Relaxed structures from a DFT study of Bi on Si's site at the 90° Shockley partial in Si (Fd-3m)

They can include metastable forms and reference structures, such as a clean host or a free molecule. Learned potentials proposed many of the starting structures, and made any amorphous part.

The defect in the dipole's cell (BiSi575, charge +1), relaxed in r2SCAN:
576
Lattice="18.8602 -18.9094 0.0129 21.0645 18.9094 -0.0214 0 0 15.3992" pbc="T T T"
Si 19.649 -16.149 0.02
Si 21.835 -15.346 0.02
Si 15.082 -12.99 0.017
Si 21.741 -12.989 0.014
Si 17.303 -12.196 0.017
Si 23.925 -12.16 0.013
Si 10.549 -9.858 0.016
Si 17.267 -9.832 0.013
Si 23.899 -9.819 0.009
Si 19.492 -9.049 0.012
Si 19.52 -6.689 0.012
Si 26.126 -6.702 0.001
Si 8.259 -5.881 0.01
Si 15.072 -5.894 0.006
Si 21.748 -5.902 0.009
Si 28.339 -5.939 0.024
Si 28.381 -3.595 0.033
Si 15.168 -3.529 0.005
Si 21.85 -3.543 0.009
Si 3.682 -2.755 0.02
Si 17.442 -2.756 0.005
Si 24.085 -2.755 0.002
Si 17.735 -0.407 0.013
Si 1.087 0.397 0.031
Si 19.973 0.397 -0.005
Si 20.249 2.747 0.006
Si 26.945 2.693 -0.009
Si 34.072 2.695 0.047
Si 7.34 2.791 0.001
Si 13.741 2.893 0.017
Si 22.495 3.547 0.008
Si 15.949 3.603 0.007
Si 36.269 3.554 0.017
Si 16.012 5.938 0.01
Si 22.607 5.905 0.005
Si 29.341 5.887 0.042
Si 31.612 6.647 0.007
Si 18.222 6.708 0.003
Si 24.849 6.687 0.01
Si 11.643 9.059 -0.008
Si 18.247 9.053 0.006
Si 24.887 9.053 0.004
Si 13.849 9.818 0.026
Si 20.454 9.849 -0.001
Si 27.122 9.837 0.016
Si 20.423 12.204 -0.002
Si 27.101 12.211 0.001
Si 16.027 12.923 -0.007
Si 22.631 12.996 -0.005
Si 22.54 15.354 -0.006
Si 18.115 16.127 -0.008
Si 3.352 -0.396 0.081
Si 7.631 0.428 0.071
Si 13.83 12.15 0.06
Si 30.602 -2.896 0.171
Si 29.182 3.521 0.237
Si 13.347 0.611 0.263
Si 31.15 -0.669 0.729
Si 11.134 0.616 1.254
Si 33.362 -0.627 1.681
Si 11.72 -3.422 1.806
Si 10.577 2.866 1.76
Si 18.543 -15.341 1.949
Si 18.43 -12.985 1.94
Si 25.025 -12.959 1.923
Si 13.904 -12.251 1.939
Si 20.636 -12.195 1.937
Si 13.895 -9.859 1.93
Si 20.6 -9.839 1.934
Si 27.186 -9.821 1.908
Si 16.135 -9.06 1.939
Si 29.404 -9.1 1.927
Si 9.43 -9.036 1.945
Si 22.808 -9.041 1.935
Si 29.401 -6.781 1.935
Si 16.167 -6.684 1.941
Si 22.834 -6.692 1.933
Si 9.436 -6.632 1.93
Si 18.414 -5.907 1.938
Si 25.05 -5.911 1.927
Si 11.688 -5.821 1.869
Si 25.138 -3.559 1.929
Si 4.835 -3.531 1.949
Si 18.517 -3.543 1.941
Si 33.76 -2.919 1.934
Si 20.767 -2.753 1.931
Si 14.057 -2.701 1.909
Si 21.039 -0.401 1.915
Si 27.602 -0.434 1.889
Si 23.309 0.389 1.867
Si 37.722 0.401 1.921
Si 23.587 2.74 1.929
Si 4.079 2.762 1.935
Si 16.96 2.754 1.937
Si 32.736 3.393 1.93
Si 19.184 3.546 1.934
Si 25.868 3.501 1.941
Si 6.229 3.609 1.905
Si 12.709 3.728 1.921
Si 32.726 5.806 1.925
Si 19.291 5.9 1.93
Si 25.973 5.878 1.925
Si 12.733 6.035 1.931
Si 14.947 6.735 1.935
Si 21.513 6.7 1.929
Si 8.343 6.767 1.863
Si 14.953 9.062 1.948
Si 21.552 9.059 1.927
Si 28.258 9.054 1.947
Si 17.153 9.84 1.932
Si 23.776 9.851 1.927
Si 17.122 12.181 1.933
Si 23.755 12.215 1.924
Si 19.311 12.985 1.924
Si 25.977 13.014 1.927
Si 19.218 15.335 1.919
Si 21.402 16.142 1.918
Si 21.091 18.501 1.929
Si 16.349 -16.147 1.954
Si 31.598 -6.032 2.028
Si 27.356 -2.792 1.96
Si 7.059 -2.704 1.956
Si 14.528 -0.373 2.01
Si 4.482 0.416 2.001
Si 16.745 0.4 1.961
Si 28.23 6.663 1.982
Si 31.588 -3.712 2.103
Si 6.795 -0.338 2.107
Si 30.383 2.641 2.072
Si 29.795 0.334 2.331
Si 11.233 -0.341 3.462
Si 34.263 0.332 3.689
Si 9.469 3.683 3.695
Si 26.09 -9.07 3.84
Si 12.777 -9.03 3.847
Si 12.793 -6.63 3.824
Si 24.073 -2.761 3.849
Si 10.66 -2.648 3.754
Si 24.288 -0.407 3.826
Si 36.575 -0.421 3.789
Si 1.11 0.406 3.849
Si 26.505 0.368 3.78
Si 33.99 2.699 3.827
Si 13.68 2.781 3.827
Si 36.215 3.533 3.835
Si 22.618 5.907 3.849
Si 9.449 6.007 3.764
Si 24.863 6.692 3.848
Si 24.904 9.068 3.847
Si 20.414 12.194 3.85
Si 27.144 12.265 3.849
Si 22.62 12.988 3.847
Si 22.522 15.343 3.842
Si 18.113 16.141 3.841
Si 19.658 -16.145 3.873
Si 21.841 -15.339 3.872
Si 15.069 -13.01 3.859
Si 21.738 -12.99 3.863
Si 17.292 -12.212 3.861
Si 23.929 -12.193 3.858
Si 10.547 -9.867 3.863
Si 23.891 -9.85 3.856
Si 17.264 -9.847 3.859
Si 19.489 -9.059 3.858
Si 19.521 -6.7 3.857
Si 26.093 -6.743 3.851
Si 28.308 -6.044 3.856
Si 15.054 -5.869 3.864
Si 21.745 -5.905 3.856
Si 8.322 -5.799 3.864
Si 28.332 -3.737 3.866
Si 21.847 -3.551 3.852
Si 34.826 -3.622 3.887
Si 15.126 -3.493 3.87
Si 8.312 -3.385 3.854
Si 3.657 -2.763 3.864
Si 17.42 -2.744 3.867
Si 3.34 -0.403 3.871
Si 17.719 -0.395 3.922
Si 13.429 0.424 3.901
Si 19.989 0.395 3.874
Si 20.255 2.747 3.858
Si 26.972 2.697 3.88
Si 7.297 2.893 3.856
Si 22.5 3.544 3.852
Si 15.895 3.552 3.856
Si 29.352 5.827 3.918
Si 15.988 5.903 3.859
Si 31.606 6.637 3.856
Si 18.203 6.686 3.853
Si 11.641 6.771 3.853
Si 18.236 9.035 3.852
Si 11.638 9.09 3.86
Si 13.857 9.807 3.882
Si 20.442 9.839 3.852
Si 27.141 9.876 3.861
Si 13.846 12.127 3.918
Si 16.023 12.946 3.866
Si 30.467 -2.877 4.026
Si 29.311 3.426 4
Si 7.705 0.604 4.123
Si 29.905 -0.626 4.537
Si 9.908 0.607 5.124
Si 27.69 -0.618 5.524
Si 10.444 2.851 5.628
Si 11.71 -3.433 5.739
Si 33.417 -0.436 5.719
Si 37.703 0.395 5.707
Si 8.358 6.748 5.715
Si 21.108 18.51 5.744
Si 16.304 -16.156 5.786
Si 18.512 -15.355 5.792
Si 18.417 -12.996 5.789
Si 25.025 -12.943 5.796
Si 13.943 -12.205 5.782
Si 20.625 -12.206 5.788
Si 20.588 -9.851 5.786
Si 13.916 -9.829 5.769
Si 27.194 -9.829 5.76
Si 22.796 -9.06 5.78
Si 29.4 -9.067 5.795
Si 9.427 -9.043 5.788
Si 16.152 -9.047 5.781
Si 16.181 -6.68 5.778
Si 22.816 -6.714 5.782
Si 29.398 -6.746 5.803
Si 9.434 -6.642 5.785
Si 31.603 -6.006 5.846
Si 18.425 -5.905 5.781
Si 25.027 -5.945 5.776
Si 11.681 -5.83 5.763
Si 25.087 -3.61 5.778
Si 4.819 -3.543 5.78
Si 18.531 -3.547 5.779
Si 27.297 -2.901 5.769
Si 20.78 -2.752 5.779
Si 33.707 -2.799 5.786
Si 7.029 -2.706 5.771
Si 14.017 -2.696 5.818
Si 21.059 -0.403 5.791
Si 4.323 0.41 5.822
Si 16.584 0.405 5.846
Si 23.297 0.403 5.773
Si 16.942 2.747 5.785
Si 4.087 2.774 5.783
Si 23.586 2.753 5.779
Si 19.173 3.539 5.776
Si 25.858 3.531 5.779
Si 32.859 3.509 5.784
Si 6.241 3.632 5.801
Si 12.656 3.582 5.755
Si 12.701 5.927 5.763
Si 19.287 5.897 5.777
Si 25.965 5.897 5.778
Si 32.786 5.882 5.773
Si 14.913 6.69 5.786
Si 21.512 6.692 5.773
Si 28.221 6.673 5.807
Si 14.938 9.028 5.802
Si 21.551 9.051 5.773
Si 28.255 9.059 5.786
Si 17.144 9.812 5.778
Si 23.774 9.841 5.771
Si 17.124 12.152 5.776
Si 23.749 12.205 5.768
Si 19.307 12.986 5.773
Si 25.968 13.005 5.769
Si 19.22 15.343 5.768
Si 21.406 16.147 5.768
Si 31.582 -3.683 5.898
Si 6.53 -0.372 5.884
Si 14.262 -0.335 5.947
Si 30.637 2.676 5.883
Si 31.232 0.368 6.175
Si 9.815 -0.373 7.309
Si 26.771 0.329 7.538
Si 10.409 -2.68 7.596
Si 24.448 -0.413 7.639
Si 34.523 0.368 7.604
Si 9.465 3.676 7.588
Si 9.441 5.998 7.641
Si 19.652 -16.148 7.713
Si 21.838 -15.345 7.716
Si 15.076 -12.995 7.712
Si 21.742 -12.989 7.712
Si 17.297 -12.199 7.715
Si 23.926 -12.16 7.712
Si 10.549 -9.86 7.714
Si 17.264 -9.835 7.711
Si 23.9 -9.819 7.708
Si 19.489 -9.051 7.711
Si 12.786 -9.05 7.696
Si 26.107 -9.039 7.686
Si 12.815 -6.665 7.674
Si 19.519 -6.691 7.711
Si 26.127 -6.699 7.7
Si 8.259 -5.879 7.708
Si 15.071 -5.896 7.704
Si 21.747 -5.902 7.708
Si 28.34 -5.935 7.723
Si 28.384 -3.59 7.731
Si 34.812 -3.638 7.686
Si 8.187 -3.507 7.698
Si 15.167 -3.53 7.704
Si 21.851 -3.544 7.708
Si 3.682 -2.753 7.72
Si 17.441 -2.757 7.704
Si 24.086 -2.755 7.7
Si 17.734 -0.408 7.713
Si 36.732 -0.413 7.664
Si 1.089 0.398 7.729
Si 19.971 0.397 7.694
Si 20.242 2.746 7.702
Si 27.011 2.691 7.659
Si 34.02 2.703 7.71
Si 7.342 2.791 7.702
Si 13.739 2.893 7.717
Si 29.321 3.435 7.716
Si 22.486 3.548 7.696
Si 15.947 3.603 7.708
Si 36.231 3.55 7.703
Si 29.359 5.835 7.714
Si 16.011 5.937 7.711
Si 22.606 5.906 7.701
Si 31.608 6.648 7.693
Si 11.645 6.738 7.683
Si 18.221 6.708 7.703
Si 24.848 6.688 7.699
Si 11.643 9.06 7.691
Si 18.247 9.053 7.705
Si 24.886 9.054 7.7
Si 13.849 9.819 7.725
Si 20.453 9.849 7.699
Si 27.119 9.846 7.704
Si 20.423 12.204 7.697
Si 27.1 12.217 7.697
Si 16.022 12.936 7.69
Si 22.63 12.998 7.695
Si 22.54 15.356 7.692
Si 18.107 16.131 7.69
Si 3.353 -0.395 7.781
Si 7.632 0.429 7.771
Si 13.829 12.151 7.757
Si 30.598 -2.859 7.856
Si 13.347 0.611 7.963
Si 31.142 -0.615 8.361
Si 11.134 0.616 8.955
Si 33.346 -0.614 9.361
Si 11.72 -3.422 9.505
Si 10.577 2.867 9.46
Si 16.351 -16.146 9.626
Si 18.545 -15.34 9.637
Si 18.43 -12.985 9.636
Si 25.025 -12.959 9.622
Si 13.904 -12.249 9.635
Si 20.636 -12.194 9.636
Si 13.896 -9.857 9.628
Si 20.6 -9.839 9.632
Si 27.186 -9.821 9.607
Si 16.136 -9.059 9.638
Si 29.404 -9.1 9.626
Si 9.43 -9.035 9.639
Si 22.808 -9.041 9.634
Si 29.399 -6.781 9.633
Si 16.167 -6.684 9.64
Si 22.834 -6.692 9.632
Si 9.436 -6.631 9.629
Si 18.415 -5.906 9.637
Si 25.049 -5.911 9.626
Si 11.688 -5.82 9.568
Si 25.138 -3.559 9.627
Si 4.835 -3.531 9.649
Si 18.517 -3.543 9.64
Si 33.751 -2.905 9.63
Si 20.768 -2.753 9.63
Si 14.057 -2.701 9.608
Si 21.039 -0.401 9.612
Si 27.612 -0.434 9.582
Si 23.309 0.389 9.56
Si 37.721 0.401 9.611
Si 23.586 2.741 9.605
Si 4.079 2.762 9.633
Si 16.96 2.754 9.637
Si 32.737 3.397 9.625
Si 19.185 3.546 9.632
Si 25.865 3.505 9.581
Si 6.229 3.609 9.605
Si 12.709 3.729 9.622
Si 32.727 5.809 9.612
Si 19.291 5.9 9.629
Si 25.971 5.881 9.612
Si 12.732 6.035 9.631
Si 14.947 6.736 9.635
Si 21.513 6.7 9.626
Si 28.227 6.667 9.629
Si 8.343 6.767 9.562
Si 14.953 9.063 9.646
Si 21.552 9.059 9.626
Si 28.258 9.058 9.625
Si 17.153 9.841 9.628
Si 23.776 9.851 9.624
Si 17.121 12.182 9.624
Si 23.755 12.215 9.623
Si 19.311 12.986 9.622
Si 25.978 13.014 9.626
Si 19.218 15.336 9.612
Si 21.402 16.143 9.615
Si 21.09 18.501 9.625
Si 31.594 -6.024 9.719
Si 27.356 -2.793 9.658
Si 7.059 -2.704 9.656
Si 14.527 -0.373 9.71
Si 4.482 0.416 9.701
Si 16.745 0.4 9.661
Si 30.383 2.637 9.679
Si 31.579 -3.702 9.781
Si 6.795 -0.338 9.807
Si 29.811 0.333 10.021
Si 11.233 -0.342 11.162
Si 34.271 0.324 11.371
Si 9.468 3.683 11.395
Si 26.088 -9.075 11.539
Si 12.779 -9.026 11.544
Si 12.793 -6.627 11.523
Si 24.073 -2.761 11.548
Si 10.659 -2.648 11.453
Si 24.284 -0.407 11.521
Si 36.583 -0.423 11.482
Si 1.108 0.405 11.546
Si 26.503 0.361 11.468
Si 26.895 2.703 11.545
Si 34.047 2.697 11.486
Si 13.682 2.781 11.528
Si 22.509 3.543 11.542
Si 29.16 3.527 11.455
Si 36.256 3.54 11.519
Si 22.618 5.907 11.545
Si 9.449 6.007 11.464
Si 31.612 6.64 11.542
Si 24.863 6.692 11.538
Si 18.236 9.035 11.55
Si 24.905 9.067 11.544
Si 20.414 12.193 11.548
Si 27.145 12.259 11.546
Si 22.62 12.986 11.546
Si 22.522 15.342 11.54
Si 18.118 16.139 11.537
Si 19.655 -16.146 11.567
Si 21.839 -15.34 11.57
Si 15.076 -13.003 11.553
Si 21.737 -12.991 11.562
Si 17.299 -12.207 11.559
Si 23.928 -12.195 11.557
Si 10.548 -9.862 11.561
Si 23.889 -9.853 11.555
Si 17.268 -9.843 11.558
Si 19.492 -9.057 11.557
Si 19.522 -6.698 11.556
Si 26.088 -6.749 11.55
Si 28.302 -6.054 11.555
Si 15.056 -5.867 11.563
Si 21.746 -5.905 11.555
Si 8.322 -5.801 11.563
Si 28.32 -3.75 11.564
Si 21.847 -3.55 11.552
Si 34.833 -3.632 11.569
Si 15.127 -3.491 11.569
Si 8.311 -3.386 11.554
Si 3.657 -2.764 11.564
Si 17.421 -2.743 11.566
Si 3.339 -0.404 11.57
Si 17.72 -0.394 11.621
Si 13.429 0.424 11.601
Si 19.991 0.396 11.571
Si 20.262 2.747 11.554
Si 7.295 2.893 11.557
Si 15.897 3.552 11.557
Si 15.989 5.904 11.559
Si 29.332 5.892 11.586
Si 18.204 6.686 11.552
Si 11.641 6.771 11.552
Si 11.637 9.09 11.559
Si 13.856 9.811 11.579
Si 20.443 9.838 11.551
Si 27.144 9.868 11.552
Si 13.843 12.133 11.61
Si 16.025 12.939 11.559
Si 30.459 -2.91 11.714
Si 7.705 0.603 11.823
Si 29.893 -0.667 12.213
Si 9.907 0.607 12.824
Si 27.686 -0.612 13.223
Si 10.444 2.851 13.328
Si 11.71 -3.433 13.438
Si 33.491 -0.485 13.413
Si 37.705 0.392 13.406
Si 8.357 6.747 13.414
Si 21.11 18.509 13.443
Si 16.316 -16.158 13.485
Si 18.521 -15.355 13.492
Si 18.419 -12.996 13.489
Si 25.024 -12.944 13.496
Si 13.967 -12.179 13.481
Si 20.627 -12.205 13.488
Si 20.589 -9.85 13.486
Si 13.927 -9.809 13.469
Si 27.194 -9.83 13.46
Si 22.797 -9.059 13.48
Si 29.4 -9.069 13.495
Si 9.428 -9.044 13.488
Si 16.162 -9.037 13.481
Si 16.185 -6.672 13.478
Si 22.816 -6.713 13.482
Si 29.397 -6.747 13.503
Si 9.434 -6.642 13.485
Si 31.604 -6.01 13.545
Si 18.429 -5.901 13.481
Si 25.027 -5.945 13.476
Si 11.681 -5.83 13.463
Si 25.087 -3.609 13.479
Si 4.82 -3.548 13.48
Si 18.532 -3.544 13.479
Si 27.298 -2.899 13.469
Si 20.782 -2.751 13.479
Si 33.733 -2.841 13.483
Si 7.029 -2.707 13.47
Si 14.017 -2.695 13.518
Si 21.059 -0.401 13.49
Si 4.321 0.409 13.522
Si 16.586 0.406 13.545
Si 23.297 0.403 13.471
Si 16.948 2.748 13.484
Si 4.083 2.773 13.483
Si 23.58 2.754 13.48
Si 19.181 3.538 13.476
Si 25.846 3.543 13.48
Si 6.238 3.631 13.5
Si 12.656 3.582 13.454
Si 33.103 3.582 13.477
Si 12.701 5.927 13.462
Si 19.29 5.897 13.476
Si 25.953 5.907 13.478
Si 32.808 5.927 13.472
Si 14.913 6.692 13.485
Si 21.516 6.69 13.473
Si 28.207 6.678 13.508
Si 14.936 9.031 13.499
Si 21.552 9.05 13.473
Si 28.253 9.063 13.486
Si 17.144 9.81 13.476
Si 23.776 9.838 13.471
Si 17.125 12.15 13.473
Si 23.75 12.202 13.468
Si 19.308 12.984 13.472
Si 25.97 12.998 13.47
Si 19.222 15.34 13.466
Si 21.408 16.146 13.467
Si 31.588 -3.686 13.595
Si 6.528 -0.373 13.583
Si 14.263 -0.334 13.647
Bi 30.613 2.672 13.563
Si 31.284 0.11 13.9
Si 9.814 -0.373 15.008
Si 26.764 0.326 15.245
Si 10.409 -2.681 15.296
Si 24.441 -0.412 15.341
Si 34.535 0.354 15.316
Si 9.464 3.675 15.287
Si 9.441 5.998 15.341
Si 12.788 -9.048 15.398
Si 26.106 -9.04 15.385
Si 12.815 -6.663 15.375
Si 34.826 -3.656 15.393
Si 8.186 -3.508 15.398
Si 36.744 -0.417 15.369
Si 11.645 6.738 15.383
